Relaxed structures from a DFT study of these cases:
- bis(ethylcyclopentadienyl)ruthenium adsorbed on a full inhibitor layer of 2,2,6,6-tetramethyl-3,5-heptanedione (enol) (bound by Hthd + NH2* → C11H19O2* + NH3; 1.7 per nm²) on amorphous Si3N4 with 4.3 NH2 and 4.3 NH per nm²
- the reaction N-H* + Ru(EtCp)2 → N-Ru(EtCp)* + EtCpH (Ru(EtCp)2 = bis(ethylcyclopentadienyl)ruthenium) at a full inhibitor layer of 2,2,6,6-tetramethyl-3,5-heptanedione (enol) (bound by Hthd + NH2* → C11H19O2* + NH3; 1.7 per nm²) on amorphous Si3N4 with 4.3 NH2 and 4.3 NH per nm²
- the reaction [C11H19O2]* + Ru(EtCp)2 → EtCp* + [C11H19O2]Ru(EtCp) (Ru(EtCp)2 = bis(ethylcyclopentadienyl)ruthenium) at a full inhibitor layer of 2,2,6,6-tetramethyl-3,5-heptanedione (enol) (bound by Hthd + NH2* → C11H19O2* + NH3; 1.7 per nm²) on amorphous Si3N4 with 4.3 NH2 and 4.3 NH per nm²
- bis(ethylcyclopentadienyl)ruthenium adsorbed on a full inhibitor layer of 2,2,6,6-tetramethyl-3,5-heptanedione (enol) (bound by Hthd + NH2* → C11H19O2* + NH3; 1.7 per nm²), less one molecule per cell, on amorphous Si3N4 with 4.3 NH2 and 4.3 NH per nm²
- the reaction N-H* + Ru(EtCp)2 → N-Ru(EtCp)* + EtCpH (Ru(EtCp)2 = bis(ethylcyclopentadienyl)ruthenium) at a full inhibitor layer of 2,2,6,6-tetramethyl-3,5-heptanedione (enol) (bound by Hthd + NH2* → C11H19O2* + NH3; 1.7 per nm²), less one molecule per cell, on amorphous Si3N4 with 4.3 NH2 and 4.3 NH per nm²
- the reaction [C11H19O2]* + Ru(EtCp)2 → EtCp* + [C11H19O2]Ru(EtCp) (Ru(EtCp)2 = bis(ethylcyclopentadienyl)ruthenium) at a full inhibitor layer of 2,2,6,6-tetramethyl-3,5-heptanedione (enol) (bound by Hthd + NH2* → C11H19O2* + NH3; 1.7 per nm²), less one molecule per cell, on amorphous Si3N4 with 4.3 NH2 and 4.3 NH per nm²

They can include metastable forms and reference structures, such as a clean host or a free molecule. Learned potentials proposed many of the starting structures, and made any amorphous part.

A slab (C36H80N44O4RuSi31), relaxed in r2SCAN+rVV10 with the first 39 atoms held:
196
Lattice="10.7284 0 0 0.5929 10.8538 0 0 0 30" pbc="T T F"
H 2.188 4.547 6
H 5.754 2.33 6.18
H 10.494 4.261 6.169
H 3.997 7.335 6.398
H 6.981 8.052 6.418
H 3.483 2.948 6.589
H 6.258 10.457 6.727
H 5.228 4.859 6.786
Si 1.007 4.577 6.898
H 1.956 8.568 7.009
H 10.335 1.802 7.178
N 3.734 6.919 7.282
Si 5.192 1.868 7.478
N 3.711 2.662 7.536
N 8.811 6.255 7.483
H 2.967 10.382 7.474
N 5.474 0.144 7.553
H 8.732 0.884 7.606
H 11.187 8.916 7.608
N 0.959 6.191 7.706
Si 7.428 7.49 7.714
N 8.138 0.096 7.828
Si 4.791 5.75 7.882
Si 2.231 7.385 7.867
N 10.335 8.554 8.019
N 1.193 3.546 8.275
Si 10.277 6.88 8.401
N 3.258 10.443 8.433
Si 10.619 2.415 8.501
N 6.178 6.616 8.522
Si 6.697 0.455 8.707
N 6.376 2.136 8.839
Si 2.889 3.427 8.774
Si 9.291 9.658 8.783
Si 8.696 4.95 8.914
N 7.897 8.588 8.904
N 9.094 3.269 8.985
N 3.942 4.813 9.137
N 2.371 7.853 9.543
Si 2.25 0.795 9.612
N 0.527 1.13 9.562
Si 3.48 9.259 9.633
Si 7.5 3.03 9.842
N 9.787 5.986 9.782
N 7.271 4.743 9.883
N 3.063 2.265 10.003
N 4.984 8.638 9.979
Si 6.632 8.931 10.019
Si 6.421 6.201 10.216
N 7.101 10.533 10.35
N 9.644 10.491 10.323
Si 3.922 5.09 10.822
N 3.408 10.563 10.806
Si 10.523 0.246 10.904
Si 1.983 7.079 11.122
N 5.005 6.287 11.212
N 6.968 7.636 11.159
N 2.311 5.349 11.299
Si 10.036 5.744 11.428
N 7.801 2.463 11.46
Si 8.423 10.279 11.515
Si 3.653 2.452 11.623
N 4.639 3.791 11.606
Si 4.774 7.959 11.615
N 0.958 9.661 11.622
N 10.526 4.107 11.735
N 0.394 7.034 11.793
N 3.081 8.023 12.128
N 4.738 1.268 12.232
N 10.488 1.355 12.272
Si 9.448 2.787 12.26
Si 4.36 10.716 12.254
Si 1.419 4.249 12.364
N 8.66 5.942 12.432
N 8.965 8.806 12.385
Si 6.465 1.739 12.526
H 5.117 3.998 12.479
Si 10.652 8.552 12.48
N 2.214 2.706 12.593
Si 7.941 7.452 12.559
N 5.229 9.295 12.657
Si 2.156 9.363 12.839
N 7.261 0.263 12.878
H 6.165 9.509 12.98
Si 1.271 1.385 13.217
H 8.588 5.281 13.201
N 2.931 10.848 13.306
H 4.829 6.134 13.481
H 7.769 0.169 13.754
N 6.281 2.835 13.826
N 9.118 3.256 13.895
N 0.908 8.826 13.891
N 1.222 4.83 13.978
O 7.008 7.427 13.962
H 0.811 5.751 14.089
H 7.109 3.32 14.158
H 9.942 3.741 14.251
H 8.975 2.449 14.502
C 4.554 5.863 14.495
H 5.642 2.578 14.563
H 2.034 4.739 14.57
H 4.672 4.781 14.591
H 3.503 6.128 14.624
H 0.94 8.177 14.661
H 4.843 8.56 14.75
O 0.847 1.709 14.796
H 3.25 2.537 14.913
O 9.828 7.021 14.882
C 6.849 6.702 15.075
O 8.985 0.696 15.215
C 5.396 6.601 15.535
H 3.91 10.807 15.467
C 4.863 8.032 15.702
C 7.845 6.178 15.841
C 9.261 6.445 15.807
H 7.529 10.219 15.917
C 3.165 2.675 15.992
C 1.026 1.327 16.05
H 1.275 6.384 16.148
H 3.842 7.984 16.093
H 2.669 3.631 16.18
H 10.833 4.16 16.215
C 9.388 0.523 16.366
H 4.17 2.737 16.419
H 5.476 8.601 16.404
H 8.693 8.992 16.399
C 3.211 0.225 16.516
C 2.413 1.531 16.674
H 7.508 5.62 16.698
C 10.738 0.804 16.795
H 7.044 1.675 16.833
H 5.59 4.841 16.824
C 8.083 9.82 16.768
H 9.235 3.99 16.95
C 5.232 5.873 16.871
H 4.205 0.346 16.958
C 10.203 4.487 17.045
C 0.713 6.669 17.037
H 0.636 7.759 17.049
H 3.295 10.26 17.031
H 4.166 5.837 17.112
C 10.06 6.016 17.06
C 8.362 0.047 17.414
H 7.371 9.433 17.502
C 7.49 1.271 17.746
H 5.745 6.392 17.682
H 0.246 0.587 17.822
H 1.284 6.353 17.914
H 10.659 4.156 17.983
C 2.322 1.864 18.17
H 8.08 2.059 18.224
C 9.333 6.438 18.349
H 9.041 7.489 18.329
H 6.69 0.977 18.431
H 1.666 2.717 18.352
H 3.322 2.123 18.529
H 8.435 5.843 18.529
H 4.502 8.554 18.533
H 10.286 9.557 18.506
C 9.573 10.362 18.705
H 1.971 1.02 18.767
H 10.001 6.285 19.202
H 9.494 0.288 19.272
C 5.206 8.82 19.306
H 8.78 9.963 19.341
H 4.225 0.15 19.611
H 3.605 6.131 19.666
H 6.264 6.888 19.74
C 6.137 7.942 19.941
C 5.375 10.119 19.877
H 3.031 4.497 20.043
H 1.954 5.877 20.236
C 2.988 5.544 20.35
C 6.886 8.685 20.91
C 6.406 10.036 20.863
H 1.937 8.164 21.017
H 8.938 8.207 21.126
Ru 4.764 8.721 21.432
H 6.172 0.001 21.468
C 8.02 8.152 21.727
C 3.465 5.716 21.787
C 2.679 8.22 21.798
H 4.462 5.282 21.903
H 7.845 7.089 21.913
C 3.509 7.14 22.247
H 2.561 10.364 22.434
H 2.806 5.149 22.457
C 3.013 9.39 22.546
H 8.5 9.931 22.874
C 8.237 8.886 23.043
C 4.351 7.661 23.284
C 4.047 9.044 23.467
H 9.048 8.431 23.613
H 7.329 8.863 23.649
H 5.086 7.092 23.835
H 4.512 9.709 24.179

A slab (C36H80N44O4RuSi31), relaxed in r2SCAN+rVV10 with the first 39 atoms held:
196
Lattice="10.7284 0 0 0.5929 10.8538 0 0 0 30" pbc="T T F"
H 2.188 4.547 6
H 5.754 2.33 6.18
H 10.494 4.261 6.169
H 3.997 7.335 6.398
H 6.981 8.052 6.418
H 3.483 2.948 6.589
H 6.258 10.457 6.727
H 5.228 4.859 6.786
Si 1.007 4.577 6.898
H 1.956 8.568 7.009
H 10.335 1.802 7.178
N 3.734 6.919 7.282
Si 5.192 1.868 7.478
N 3.711 2.662 7.536
N 8.811 6.255 7.483
H 2.967 10.382 7.474
N 5.474 0.144 7.553
H 8.732 0.884 7.606
H 11.187 8.916 7.608
N 0.959 6.191 7.706
Si 7.428 7.49 7.714
N 8.138 0.096 7.828
Si 4.791 5.75 7.882
Si 2.231 7.385 7.867
N 10.335 8.554 8.019
N 1.193 3.546 8.275
Si 10.277 6.88 8.401
N 3.258 10.443 8.433
Si 10.619 2.415 8.501
N 6.178 6.616 8.522
Si 6.697 0.455 8.707
N 6.376 2.136 8.839
Si 2.889 3.427 8.774
Si 9.291 9.658 8.783
Si 8.696 4.95 8.914
N 7.897 8.588 8.904
N 9.094 3.269 8.985
N 3.942 4.813 9.137
N 2.371 7.853 9.543
Si 2.251 0.796 9.611
N 0.528 1.131 9.563
Si 3.48 9.258 9.632
Si 7.499 3.03 9.842
N 9.786 5.987 9.782
N 7.271 4.743 9.884
N 3.065 2.265 10.003
N 4.984 8.636 9.978
Si 6.632 8.931 10.019
Si 6.42 6.201 10.217
N 9.644 10.493 10.323
N 7.102 10.533 10.351
Si 3.923 5.091 10.822
N 3.409 10.562 10.803
Si 10.525 0.245 10.905
Si 1.982 7.078 11.121
N 5.006 6.286 11.218
N 6.969 7.636 11.157
N 2.31 5.348 11.295
Si 10.032 5.744 11.429
N 7.799 2.463 11.461
Si 8.425 10.281 11.515
Si 3.655 2.453 11.623
N 4.641 3.791 11.606
Si 4.774 7.958 11.614
N 0.958 9.659 11.622
N 10.522 4.106 11.734
N 0.392 7.032 11.79
N 3.081 8.022 12.126
N 4.739 1.267 12.232
Si 4.36 10.715 12.25
N 10.492 1.354 12.275
Si 9.448 2.784 12.26
Si 1.418 4.25 12.36
N 8.66 5.946 12.437
N 8.965 8.807 12.384
Si 6.464 1.739 12.53
H 5.115 4.003 12.48
Si 10.652 8.55 12.48
N 2.217 2.709 12.591
Si 7.94 7.456 12.559
N 5.228 9.295 12.654
Si 2.155 9.359 12.84
N 7.265 0.265 12.881
H 6.163 9.507 12.981
Si 1.276 1.387 13.218
H 8.581 5.282 13.202
N 2.929 10.845 13.3
H 4.701 6.233 13.549
H 7.777 0.166 13.755
N 6.276 2.832 13.832
N 9.117 3.244 13.897
N 0.909 8.817 13.89
N 1.215 4.838 13.969
O 7.005 7.447 13.962
H 0.8 5.758 14.074
H 7.103 3.313 14.172
H 9.937 3.737 14.25
H 8.987 2.434 14.503
H 5.627 2.576 14.563
H 2.022 4.751 14.567
H 4.709 4.835 14.616
C 4.525 5.91 14.57
H 0.942 8.163 14.656
O 0.888 1.725 14.8
H 3.476 6.111 14.793
H 4.874 8.623 14.77
O 9.839 7.007 14.896
H 3.152 2.832 14.978
C 6.845 6.721 15.074
O 9.063 0.656 15.219
H 3.442 0.226 15.303
C 5.402 6.66 15.571
C 4.888 8.1 15.724
C 7.837 6.15 15.81
C 9.255 6.4 15.792
H 7.563 10.275 15.944
C 1.085 1.348 16.055
C 3.079 2.89 16.065
H 3.866 8.067 16.114
H 10.779 4.074 16.171
H 1.257 6.288 16.168
H 2.493 3.775 16.331
C 3.385 0.43 16.37
C 9.472 0.482 16.366
H 5.506 8.664 16.427
H 8.692 8.991 16.358
H 4.082 3.024 16.478
H 4.391 0.645 16.744
C 2.464 1.626 16.668
H 7.494 5.583 16.657
C 0.09 0.787 16.798
C 8.123 9.829 16.768
H 7.184 1.693 16.935
H 9.167 3.916 16.879
H 5.585 4.924 16.898
C 5.264 5.969 16.93
H 3.608 10.385 16.867
C 10.142 4.394 16.998
C 10.026 5.923 17.045
C 0.692 6.547 17.063
H 0.638 7.638 17.119
H 4.208 5.975 17.214
C 8.459 0.001 17.423
H 7.414 9.446 17.508
H 5.825 6.489 17.709
H 0.33 0.577 17.826
C 7.652 1.251 17.819
H 10.581 4.033 17.934
H 1.244 6.186 17.934
C 2.392 1.81 18.19
H 8.294 2.003 18.285
C 9.283 6.329 18.329
H 9.031 7.391 18.334
H 10.388 9.448 18.423
H 6.872 0.977 18.532
H 1.661 2.572 18.469
H 8.36 5.763 18.468
H 3.372 2.131 18.552
H 2.152 0.881 18.711
H 4.393 8.353 18.658
C 9.688 10.249 18.676
H 4.684 0.031 18.863
H 9.922 6.126 19.191
H 9.628 0.143 19.269
H 8.907 9.826 19.313
C 5.049 8.733 19.427
C 5.521 10.077 19.533
H 2.358 7.231 19.99
H 6.128 5.962 20.071
H 0.693 7.701 20.321
H 4.427 6.203 20.392
H 1.583 9.936 20.44
C 5.598 7.968 20.508
H 1.21 6.048 20.642
C 5.427 6.497 20.725
C 1.525 7.093 20.682
C 6.363 10.157 20.683
H 6.284 0.184 21.037
C 6.41 8.861 21.282
Ru 4.353 9.59 21.3
C 2.21 9.972 21.319
H 2.285 1.255 21.363
C 2.302 0.273 21.809
C 1.929 7.488 22.096
C 5.653 6.054 22.164
H 6.963 8.6 22.171
C 2.49 8.871 22.193
H 5.44 4.991 22.282
H 6.687 6.218 22.471
H 2.666 6.779 22.485
H 5.011 6.615 22.846
H 1.056 7.411 22.757
C 3.602 10.749 22.99
C 3.353 9.362 23.224
H 3.622 0.543 23.598
H 3.743 8.778 24.045

A slab (C36H80N44O4RuSi31), relaxed in r2SCAN+rVV10 with the first 39 atoms held:
196
Lattice="10.7284 0 0 0.5929 10.8538 0 0 0 30" pbc="T T F"
H 2.188 4.547 6
H 5.754 2.33 6.18
H 10.494 4.261 6.169
H 3.997 7.335 6.398
H 6.981 8.052 6.418
H 3.483 2.948 6.589
H 6.258 10.457 6.727
H 5.228 4.859 6.786
Si 1.007 4.577 6.898
H 1.956 8.568 7.009
H 10.335 1.802 7.178
N 3.734 6.919 7.282
Si 5.192 1.868 7.478
N 3.711 2.662 7.536
N 8.811 6.255 7.483
H 2.967 10.382 7.474
N 5.474 0.144 7.553
H 8.732 0.884 7.606
H 11.187 8.916 7.608
N 0.959 6.191 7.706
Si 7.428 7.49 7.714
N 8.138 0.096 7.828
Si 4.791 5.75 7.882
Si 2.231 7.385 7.867
N 10.335 8.554 8.019
N 1.193 3.546 8.275
Si 10.277 6.88 8.401
N 3.258 10.443 8.433
Si 10.619 2.415 8.501
N 6.178 6.616 8.522
Si 6.697 0.455 8.707
N 6.376 2.136 8.839
Si 2.889 3.427 8.774
Si 9.291 9.658 8.783
Si 8.696 4.95 8.914
N 7.897 8.588 8.904
N 9.094 3.269 8.985
N 3.942 4.813 9.137
N 2.371 7.853 9.543
Si 2.25 0.796 9.612
N 0.527 1.131 9.563
Si 3.479 9.259 9.632
Si 7.5 3.03 9.842
N 9.787 5.986 9.782
N 7.271 4.744 9.883
N 3.062 2.266 10.004
N 4.984 8.637 9.977
Si 6.632 8.931 10.018
Si 6.421 6.201 10.216
N 7.101 10.533 10.348
N 9.645 10.493 10.323
Si 3.923 5.09 10.822
N 3.407 10.562 10.804
Si 10.525 0.248 10.907
Si 1.984 7.079 11.123
N 5.004 6.287 11.211
N 6.967 7.636 11.159
N 2.312 5.349 11.302
Si 10.036 5.745 11.428
N 7.801 2.464 11.461
Si 8.423 10.279 11.512
Si 3.652 2.454 11.625
N 4.641 3.79 11.605
Si 4.775 7.96 11.613
N 0.958 9.662 11.623
N 10.527 4.108 11.736
N 0.394 7.034 11.792
N 3.083 8.023 12.128
N 4.737 1.267 12.23
N 10.492 1.358 12.277
Si 9.449 2.789 12.262
Si 4.358 10.715 12.251
Si 1.42 4.251 12.368
N 8.66 5.944 12.433
N 8.966 8.807 12.383
Si 6.462 1.737 12.524
H 5.117 4 12.478
Si 10.653 8.552 12.48
N 2.218 2.709 12.601
Si 7.942 7.455 12.56
N 5.231 9.296 12.653
Si 2.155 9.361 12.841
N 7.256 0.26 12.875
H 6.171 9.518 12.961
Si 1.276 1.387 13.225
H 8.59 5.284 13.203
N 2.93 10.846 13.303
H 4.85 6.149 13.478
H 7.784 0.179 13.743
N 6.275 2.827 13.829
N 9.114 3.263 13.896
N 0.909 8.819 13.892
N 1.216 4.831 13.981
O 7.015 7.44 13.966
H 0.804 5.751 14.096
H 7.092 3.324 14.167
H 9.94 3.743 14.253
H 8.964 2.458 14.502
C 4.572 5.88 14.491
H 5.615 2.584 14.553
H 2.01 4.722 14.594
H 4.717 4.803 14.598
H 3.513 6.116 14.608
H 0.943 8.166 14.658
O 0.887 1.72 14.808
H 4.916 8.632 14.756
O 9.826 7.007 14.888
O 9.063 0.644 15.115
H 3.149 2.787 15.065
C 6.845 6.739 15.093
H 3.461 0.21 15.357
C 5.387 6.643 15.536
C 4.836 8.07 15.685
C 9.254 6.457 15.827
H 7.574 10.145 15.758
C 7.832 6.221 15.875
H 3.776 8.009 15.952
C 1.038 1.321 16.063
H 1.273 6.339 16.144
C 3.055 2.828 16.152
H 10.755 4.148 16.218
C 9.402 0.505 16.29
C 3.311 0.354 16.425
H 2.478 3.719 16.417
H 8.744 8.979 16.36
H 7.01 1.654 16.532
H 5.359 8.612 16.476
H 4.053 2.935 16.585
C 2.403 1.562 16.717
H 7.486 5.687 16.743
C 8.094 9.805 16.654
C 10.736 0.774 16.773
H 3.46 10.299 16.832
H 4.281 0.51 16.909
H 5.56 4.902 16.854
C 5.201 5.935 16.875
H 9.189 4.018 17.029
C 0.724 6.65 17.033
H 0.667 7.743 17.023
C 10.171 4.495 17.073
H 4.132 5.911 17.1
C 10.058 6.027 17.077
C 8.309 0.085 17.294
H 7.353 9.43 17.365
C 7.408 1.313 17.491
H 5.694 6.465 17.692
H 0.211 0.556 17.807
H 1.296 6.348 17.915
H 7.96 2.135 17.954
H 10.668 4.161 17.989
H 6.571 1.058 18.149
H 3.283 8.265 18.148
C 2.297 1.71 18.241
H 9.106 7.542 18.341
C 9.356 6.479 18.369
H 1.579 2.482 18.526
H 10.145 9.663 18.543
H 3.274 1.998 18.636
H 8.437 5.922 18.56
H 2.019 0.773 18.728
C 9.438 10.488 18.65
H 3.401 4.716 18.859
H 5.743 3.402 19.14
H 5.901 8.111 19.066
H 9.345 0.443 19.188
H 10.025 6.311 19.219
C 3.139 8.478 19.197
H 8.609 10.143 19.273
H 0.915 8.374 19.441
H 5.83 9.832 19.354
H 6.11 5.804 19.711
C 5.644 8.857 19.825
H 7.333 3.63 19.871
C 3.306 4.944 19.91
C 1.885 8.539 19.88
C 6.259 3.687 20.059
C 4.185 8.747 20.138
H 1.089 4.867 20.235
C 5.85 5.092 20.499
C 2.079 5.018 20.639
Ru 3.09 6.945 20.738
H 7.597 8.641 20.746
H 6.007 2.947 20.822
C 4.39 5.185 20.816
C 6.548 8.697 21.041
C 2.146 8.842 21.25
H 6.424 5.387 21.382
C 3.56 8.966 21.41
H 6.298 7.784 21.585
H 6.44 9.538 21.728
C 2.393 5.312 22.001
H 1.407 8.96 22.027
C 3.814 5.411 22.108
H 4.07 9.195 22.332
H 1.684 5.427 22.806
H 4.371 5.611 23.011

A slab (C22H62N44O4Si31), relaxed in r2SCAN+rVV10 with the first 39 atoms held:
163
Lattice="10.7284 0 0 0.5929 10.8538 0 0 0 27.5" pbc="T T F"
H 2.188 4.547 6
H 5.754 2.33 6.18
H 10.494 4.261 6.169
H 3.997 7.335 6.398
H 6.981 8.052 6.417
H 3.483 2.948 6.589
H 6.258 10.457 6.727
H 5.228 4.859 6.786
Si 1.007 4.577 6.898
H 1.956 8.568 7.009
H 10.335 1.802 7.178
N 3.734 6.919 7.282
Si 5.192 1.868 7.478
N 3.711 2.662 7.536
N 8.811 6.255 7.483
H 2.967 10.382 7.474
N 5.474 0.144 7.553
H 8.732 0.884 7.605
H 11.187 8.916 7.608
N 0.959 6.191 7.706
Si 7.428 7.49 7.714
N 8.138 0.096 7.828
Si 4.791 5.75 7.882
Si 2.231 7.385 7.867
N 10.335 8.554 8.019
N 1.193 3.546 8.275
Si 10.277 6.88 8.401
N 3.258 10.443 8.433
Si 10.619 2.415 8.501
N 6.178 6.616 8.522
Si 6.697 0.455 8.707
N 6.376 2.136 8.839
Si 2.889 3.427 8.774
Si 9.291 9.658 8.783
Si 8.696 4.95 8.914
N 7.897 8.588 8.904
N 9.094 3.269 8.985
N 3.942 4.813 9.137
N 2.371 7.853 9.543
Si 2.251 0.795 9.612
N 0.527 1.131 9.563
Si 3.48 9.258 9.633
Si 7.5 3.03 9.841
N 9.786 5.987 9.782
N 7.271 4.744 9.883
N 3.065 2.265 10.002
N 4.984 8.636 9.98
Si 6.632 8.93 10.02
Si 6.421 6.201 10.218
N 7.1 10.533 10.35
N 9.643 10.492 10.323
Si 3.923 5.091 10.822
N 3.409 10.562 10.805
Si 10.523 0.247 10.905
Si 1.983 7.078 11.121
N 5.006 6.286 11.218
N 6.969 7.636 11.16
N 2.311 5.348 11.296
Si 10.034 5.745 11.428
N 7.8 2.463 11.459
Si 8.423 10.279 11.514
Si 3.653 2.452 11.622
N 4.639 3.79 11.606
Si 4.773 7.958 11.616
N 0.958 9.662 11.621
N 10.525 4.107 11.732
N 0.393 7.033 11.792
N 3.08 8.022 12.127
N 4.738 1.267 12.231
N 10.487 1.355 12.274
Si 9.447 2.788 12.259
Si 4.36 10.715 12.253
Si 1.419 4.249 12.36
N 8.659 5.944 12.434
N 8.966 8.808 12.386
Si 6.464 1.739 12.525
H 5.114 4 12.48
Si 10.653 8.551 12.479
N 2.214 2.706 12.59
Si 7.942 7.454 12.562
N 5.227 9.293 12.659
Si 2.155 9.363 12.838
N 7.26 0.263 12.878
H 6.164 9.508 12.98
Si 1.272 1.386 13.216
H 8.587 5.281 13.202
N 2.929 10.848 13.304
H 4.79 6.178 13.529
H 7.778 0.177 13.749
N 6.279 2.833 13.826
N 9.115 3.262 13.892
N 0.91 8.823 13.89
N 1.224 4.828 13.973
O 7.014 7.438 13.97
H 0.814 5.749 14.088
H 7.103 3.324 14.16
H 9.94 3.746 14.246
H 8.972 2.457 14.501
C 4.567 5.876 14.548
H 5.632 2.581 14.559
H 2.033 4.73 14.568
H 4.732 4.799 14.617
H 3.512 6.094 14.724
H 0.949 8.166 14.653
O 0.86 1.716 14.796
H 4.863 8.591 14.787
H 3.215 2.629 14.933
O 9.854 7.002 14.877
C 6.864 6.719 15.089
O 9.01 0.705 15.201
H 3.38 0.041 15.419
C 5.417 6.629 15.572
C 4.872 8.056 15.735
C 7.862 6.174 15.837
C 9.282 6.422 15.797
H 7.599 10.131 15.858
C 1.042 1.33 16.049
C 3.143 2.734 16.016
H 1.299 6.329 16.135
H 3.847 7.996 16.111
H 2.63 3.673 16.241
H 10.832 4.112 16.179
C 9.409 0.514 16.35
H 4.152 2.804 16.431
H 8.799 8.954 16.372
C 3.259 0.275 16.476
H 5.465 8.623 16.455
C 2.425 1.553 16.672
H 7.025 1.599 16.744
H 7.527 5.616 16.693
C 8.151 9.759 16.722
C 10.758 0.788 16.787
H 4.246 0.415 16.928
H 9.227 3.955 16.901
H 5.624 4.883 16.879
C 5.27 5.916 16.918
C 10.202 4.437 17.009
C 10.078 5.967 17.043
C 0.739 6.603 17.029
H 3.368 10.278 16.958
H 0.675 7.694 17.06
H 4.207 5.887 17.174
C 8.374 0.022 17.382
H 7.438 9.346 17.44
C 7.458 1.221 17.674
H 5.794 6.44 17.72
H 0.264 0.564 17.813
H 10.647 4.086 17.944
H 1.305 6.267 17.901
C 2.335 1.839 18.179
H 8.01 2.032 18.157
H 6.647 0.917 18.341
C 9.363 6.382 18.339
H 9.107 7.443 18.336
H 1.663 2.673 18.389
H 3.331 2.102 18.542
H 8.448 5.813 18.508
H 10.293 9.565 18.517
H 2.003 0.97 18.748
C 9.571 10.367 18.69
H 9.475 0.309 19.25
H 10.026 6.194 19.187
H 8.778 9.968 19.327

A slab (C22H62N44O4Si31), relaxed in r2SCAN+rVV10 with the first 39 atoms held:
163
Lattice="10.7284 0 0 0.5929 10.8538 0 0 0 27.5" pbc="T T F"
H 2.188 4.547 6
H 5.754 2.33 6.18
H 10.494 4.261 6.169
H 3.997 7.335 6.398
H 6.981 8.052 6.417
H 3.483 2.948 6.589
H 6.258 10.457 6.727
H 5.228 4.859 6.786
Si 1.007 4.577 6.898
H 1.956 8.568 7.009
H 10.335 1.802 7.178
N 3.734 6.919 7.282
Si 5.192 1.868 7.478
N 3.711 2.662 7.536
N 8.811 6.255 7.483
H 2.967 10.382 7.474
N 5.474 0.144 7.553
H 8.732 0.884 7.605
H 11.187 8.916 7.608
N 0.959 6.191 7.706
Si 7.428 7.49 7.714
N 8.138 0.096 7.828
Si 4.791 5.75 7.882
Si 2.231 7.385 7.867
N 10.335 8.554 8.019
N 1.193 3.546 8.275
Si 10.277 6.88 8.401
N 3.258 10.443 8.433
Si 10.619 2.415 8.501
N 6.178 6.616 8.522
Si 6.697 0.455 8.707
N 6.376 2.136 8.839
Si 2.889 3.427 8.774
Si 9.291 9.658 8.783
Si 8.696 4.95 8.914
N 7.897 8.588 8.904
N 9.094 3.269 8.985
N 3.942 4.813 9.137
N 2.371 7.853 9.543
Si 2.251 0.795 9.612
N 0.527 1.13 9.562
Si 3.48 9.258 9.633
Si 7.499 3.03 9.842
N 9.786 5.987 9.782
N 7.27 4.744 9.883
N 3.064 2.265 10.002
N 4.984 8.637 9.98
Si 6.633 8.93 10.019
Si 6.42 6.201 10.218
N 7.101 10.533 10.35
N 9.643 10.492 10.323
Si 3.922 5.091 10.822
N 3.408 10.562 10.805
Si 10.523 0.247 10.903
Si 1.983 7.078 11.122
N 5.005 6.287 11.216
N 6.969 7.636 11.159
N 2.31 5.349 11.297
Si 10.034 5.745 11.429
N 7.8 2.463 11.459
Si 8.423 10.28 11.515
Si 3.653 2.452 11.622
N 4.639 3.791 11.605
Si 4.773 7.959 11.616
N 0.958 9.662 11.62
N 10.525 4.108 11.732
N 0.393 7.034 11.792
N 3.08 8.023 12.127
N 4.738 1.268 12.231
N 10.488 1.356 12.272
Si 9.447 2.788 12.258
Si 4.36 10.716 12.253
Si 1.419 4.249 12.36
N 8.659 5.944 12.434
N 8.965 8.808 12.385
Si 6.464 1.74 12.526
H 5.116 4 12.478
Si 10.652 8.553 12.48
N 2.214 2.706 12.589
Si 7.941 7.454 12.561
N 5.227 9.294 12.659
Si 2.155 9.363 12.838
N 7.259 0.264 12.878
H 6.164 9.509 12.98
Si 1.272 1.386 13.215
H 8.588 5.282 13.203
N 2.93 10.849 13.304
H 4.796 6.173 13.52
H 7.777 0.175 13.751
N 6.279 2.837 13.824
N 9.116 3.258 13.893
N 0.909 8.825 13.89
N 1.225 4.829 13.974
O 7.009 7.435 13.967
H 0.823 5.754 14.088
H 7.105 3.325 14.158
H 9.941 3.742 14.249
H 8.972 2.452 14.5
C 4.558 5.879 14.537
H 5.632 2.588 14.557
H 2.031 4.723 14.571
H 4.706 4.8 14.613
H 3.505 6.114 14.701
H 0.941 8.175 14.658
O 0.855 1.715 14.795
H 4.885 8.597 14.793
H 3.248 2.563 14.918
O 9.842 7.016 14.876
C 6.857 6.714 15.084
O 9.009 0.681 15.188
H 3.931 10.834 15.447
C 5.411 6.623 15.566
C 4.874 8.052 15.735
C 7.856 6.173 15.834
C 9.274 6.43 15.795
H 7.556 10.185 15.867
C 1.034 1.328 16.047
C 3.161 2.693 15.998
H 1.292 6.336 16.136
H 3.842 7.999 16.092
H 2.658 3.643 16.193
H 10.831 4.121 16.197
C 9.399 0.514 16.344
H 4.165 2.761 16.426
H 8.726 8.976 16.377
C 3.229 0.241 16.498
H 5.46 8.606 16.471
C 2.42 1.537 16.672
H 7.522 5.614 16.69
C 8.103 9.801 16.728
C 10.744 0.797 16.785
H 7.038 1.649 16.755
H 4.222 0.373 16.938
H 9.219 3.97 16.902
H 5.612 4.871 16.866
C 5.26 5.905 16.909
C 10.192 4.451 17.019
C 10.07 5.982 17.043
C 0.73 6.619 17.026
H 0.665 7.71 17.048
H 3.327 10.265 17.006
H 4.198 5.877 17.162
C 8.359 0.042 17.38
H 7.383 9.41 17.452
C 7.474 1.264 17.68
H 5.783 6.425 17.715
H 0.246 0.578 17.814
H 1.295 6.291 17.902
H 10.626 4.104 17.961
C 2.331 1.85 18.172
H 8.05 2.063 18.154
C 9.351 6.408 18.334
H 9.086 7.466 18.317
H 6.664 0.981 18.358
H 1.685 2.708 18.365
H 3.333 2.086 18.538
H 8.441 5.833 18.51
H 10.27 9.569 18.505
C 9.555 10.376 18.685
H 1.967 1.002 18.754
H 9.468 0.31 19.246
H 10.014 6.237 19.185
H 8.76 9.981 19.322
